Relaxed structures: P63/mmc BN(0001) on Fm-3m CeO2(111)

9 cells of BN(0001) on 4 of CeO2(111), with [1-210] along [10-1]; the film is strained by +2.1% and +2.1% in the plane and +0.4% along its normal. The learned potential PET-MAD placed the film on the substrate, for up to three pairs of terminations. DFT then relaxed up to 6 Å on each side of the interface, with the rest of the substrate held and the rest of the film rigid, and the same atoms of each slab alone.

The interface (54 B, 24 Ce, 54 N and 48 O atoms), relaxed in r2SCAN+rVV10:
180
Lattice="7.6681 0 0 -3.8341 6.6408 0 0 0 50.4" pbc="T T F"
O 0.004 0.002 6.998
O 3.838 0.002 6.998
O -1.913 3.322 6.998
O 1.921 3.322 6.998
Ce 1.919 1.106 7.753
Ce 5.753 1.106 7.753
Ce 0.002 4.427 7.753
Ce 3.836 4.427 7.753
O 0.002 2.215 8.551
O 3.836 2.215 8.551
O -1.915 5.535 8.551
O 1.919 5.535 8.551
O 1.918 1.107 10.072
O 5.752 1.107 10.072
O 0.001 4.428 10.072
O 3.835 4.428 10.072
Ce -0.002 2.216 10.868
Ce 3.832 2.216 10.868
Ce -1.919 5.536 10.868
Ce 1.915 5.536 10.868
O 0 0 11.642
O 3.834 0 11.642
O -1.917 3.32 11.642
O 1.917 3.32 11.642
O 0 2.214 13.205
O 3.834 2.214 13.205
O -1.917 5.534 13.205
O 1.917 5.534 13.205
Ce 0 0 13.988
Ce 3.834 0 13.988
Ce -1.917 3.32 13.988
Ce 1.917 3.32 13.988
O 1.917 1.107 14.77
O 5.751 1.107 14.77
O 0 4.427 14.77
O 3.834 4.427 14.77
O 0 0 16.335
O 3.834 0 16.335
O -1.917 3.32 16.335
O 1.917 3.32 16.335
Ce 1.917 1.107 17.118
Ce 5.751 1.107 17.118
Ce 0 4.427 17.118
Ce 3.834 4.427 17.118
O 0 2.214 17.901
O 3.834 2.214 17.901
O -1.917 5.534 17.901
O 1.917 5.534 17.901
O 1.917 1.107 19.48
O 5.751 1.129 19.468
O -0.019 4.416 19.468
O 3.853 4.416 19.468
Ce 1.917 5.534 20.244
Ce 0.005 2.21 20.256
Ce 3.828 2.21 20.256
Ce -1.917 5.54 20.256
O 1.917 3.344 21.026
O 0.021 6.628 21.026
O 3.813 6.628 21.026
O 5.751 3.32 21.114
O 0.101 2.155 22.577
O 3.732 2.154 22.577
O 1.916 5.533 22.577
O -1.917 5.65 22.577
Ce 1.916 3.345 23.362
Ce 5.75 3.32 23.375
Ce 0.021 6.628 23.361
Ce 3.812 6.628 23.361
O 5.75 1.132 23.97
O -0.023 4.414 23.97
O 3.856 4.414 23.97
O 1.915 1.105 24.397
B 1.915 1.104 25.93
N 0.599 0.344 26.36
N 3.23 0.344 26.362
N 1.914 2.622 26.363
B 4.475 1.091 26.568
B 7.022 1.091 26.567
N -0.642 2.579 26.556
N 4.471 2.579 26.557
B 0.644 3.327 26.568
B 3.184 3.327 26.568
B 5.748 3.317 26.618
N -1.919 4.792 26.556
B -0.629 5.532 26.568
B 4.458 5.532 26.566
N 5.748 0.361 26.721
N 0.64 4.794 26.722
N 3.189 4.794 26.721
B 1.914 5.53 26.744
B 0.63 0.363 29.824
B 3.184 0.363 29.824
B 5.741 0.362 29.828
N 1.907 1.1 29.821
N 4.463 1.1 29.826
N 7.02 1.1 29.826
B -0.648 2.575 29.825
B 1.907 2.574 29.824
B 4.463 2.575 29.824
N 0.629 3.313 29.826
N 3.185 3.313 29.826
N 5.741 3.314 29.82
B -1.927 4.79 29.825
B 0.629 4.789 29.828
B 3.185 4.789 29.828
N -0.649 5.528 29.826
N 1.907 5.527 29.836
N 4.464 5.527 29.826
N 0.624 0.359 33.052
N 3.18 0.359 33.052
N 5.736 0.359 33.052
B 1.902 1.097 33.052
B 4.458 1.097 33.052
B 7.014 1.097 33.052
N -0.654 2.572 33.052
N 1.902 2.572 33.052
N 4.458 2.572 33.052
B 0.624 3.31 33.052
B 3.18 3.31 33.052
B 5.736 3.31 33.052
N -1.932 4.786 33.052
N 0.624 4.786 33.052
N 3.18 4.786 33.052
B -0.654 5.524 33.052
B 1.902 5.524 33.052
B 4.458 5.524 33.052
B 0.624 0.359 36.302
B 3.18 0.359 36.302
B 5.736 0.359 36.302
N 1.902 1.097 36.302
N 4.458 1.097 36.302
N 7.014 1.097 36.302
B -0.654 2.572 36.302
B 1.902 2.572 36.302
B 4.458 2.572 36.302
N 0.624 3.31 36.302
N 3.18 3.31 36.302
N 5.736 3.31 36.302
B -1.932 4.786 36.302
B 0.624 4.786 36.302
B 3.18 4.786 36.302
N -0.654 5.524 36.302
N 1.902 5.524 36.302
N 4.458 5.524 36.302
N 0.626 0.356 39.695
N 3.182 0.356 39.695
N 5.738 0.356 39.695
B 1.905 1.094 39.695
B 4.46 1.094 39.695
B 7.017 1.094 39.695
N -0.652 2.569 39.695
N 1.904 2.569 39.695
N 4.46 2.569 39.695
B 0.627 3.308 39.695
B 3.183 3.308 39.695
B 5.739 3.308 39.695
N -1.93 4.783 39.695
N 0.626 4.783 39.695
N 3.182 4.783 39.695
B -0.652 5.521 39.695
B 1.905 5.521 39.695
B 4.46 5.521 39.695
B 0.63 0.371 43.063
B 3.186 0.371 43.063
B 5.742 0.371 43.063
N 1.908 1.109 43.064
N 4.464 1.109 43.064
N 7.02 1.109 43.064
B -0.648 2.585 43.063
B 1.908 2.585 43.063
B 4.464 2.585 43.063
N 0.63 3.323 43.064
N 3.186 3.323 43.064
N 5.742 3.323 43.064
B -1.926 4.799 43.063
B 0.63 4.799 43.063
B 3.186 4.799 43.063
N -0.648 5.536 43.064
N 1.908 5.536 43.064
N 4.464 5.536 43.064

The strained slab of P63/mmc BN(0001) alone (54 B and 54 N atoms), relaxed in r2SCAN+rVV10:
108
Lattice="7.6681 0 0 -3.8341 6.6408 0 0 0 30.24" pbc="T T F"
N 0.634 0.36 6.733
N 3.19 0.36 6.733
N 5.746 0.36 6.733
B 1.912 1.098 6.735
B 4.468 1.097 6.735
B 7.024 1.098 6.735
N -0.644 2.573 6.733
N 1.912 2.574 6.733
N 4.468 2.573 6.733
B 0.634 3.312 6.735
B 3.19 3.311 6.734
B 5.746 3.311 6.735
N -1.922 4.787 6.733
N 0.634 4.787 6.733
N 3.19 4.787 6.733
B -0.644 5.525 6.734
B 1.912 5.525 6.735
B 4.468 5.525 6.735
B 0.617 0.355 10.101
B 3.174 0.355 10.101
B 5.73 0.355 10.102
N 1.895 1.093 10.102
N 4.452 1.093 10.102
N 7.008 1.093 10.102
B -0.66 2.568 10.101
B 1.896 2.568 10.101
B 4.452 2.568 10.101
N 0.617 3.307 10.102
N 3.174 3.307 10.101
N 5.73 3.307 10.101
B -1.938 4.782 10.102
B 0.618 4.782 10.102
B 3.174 4.782 10.101
N -0.66 5.52 10.102
N 1.895 5.52 10.102
N 4.451 5.52 10.102
N 0.619 0.358 13.496
N 3.175 0.358 13.496
N 5.731 0.358 13.496
B 1.897 1.096 13.496
B 4.453 1.096 13.496
B 7.009 1.096 13.496
N -0.659 2.572 13.496
N 1.897 2.572 13.496
N 4.453 2.572 13.496
B 0.619 3.309 13.496
B 3.175 3.309 13.496
B 5.731 3.309 13.496
N -1.938 4.785 13.496
N 0.619 4.785 13.496
N 3.175 4.785 13.496
B -0.659 5.523 13.496
B 1.897 5.523 13.496
B 4.453 5.523 13.496
B 0.619 0.358 16.746
B 3.175 0.358 16.746
B 5.731 0.358 16.746
N 1.897 1.096 16.746
N 4.453 1.096 16.746
N 7.009 1.096 16.746
B -0.659 2.572 16.746
B 1.897 2.572 16.746
B 4.453 2.572 16.746
N 0.619 3.309 16.746
N 3.175 3.309 16.746
N 5.731 3.309 16.746
B -1.938 4.785 16.746
B 0.619 4.785 16.746
B 3.175 4.785 16.746
N -0.659 5.523 16.746
N 1.897 5.523 16.746
N 4.453 5.523 16.746
N 0.621 0.355 20.138
N 3.177 0.355 20.138
N 5.733 0.355 20.138
B 1.899 1.093 20.139
B 4.455 1.093 20.139
B 7.011 1.093 20.139
N -0.657 2.568 20.138
N 1.899 2.568 20.138
N 4.455 2.568 20.138
B 0.621 3.307 20.139
B 3.177 3.307 20.139
B 5.733 3.307 20.139
N -1.935 4.782 20.138
N 0.621 4.782 20.138
N 3.177 4.782 20.138
B -0.657 5.52 20.139
B 1.899 5.52 20.139
B 4.455 5.52 20.139
B 0.625 0.37 23.506
B 3.181 0.37 23.506
B 5.737 0.37 23.506
N 1.903 1.108 23.507
N 4.459 1.108 23.507
N 7.015 1.108 23.507
B -0.653 2.584 23.506
B 1.903 2.584 23.506
B 4.459 2.584 23.506
N 0.625 3.321 23.507
N 3.181 3.321 23.507
N 5.737 3.321 23.507
B -1.931 4.798 23.506
B 0.625 4.798 23.506
B 3.181 4.798 23.506
N -0.653 5.535 23.507
N 1.903 5.535 23.507
N 4.459 5.535 23.507
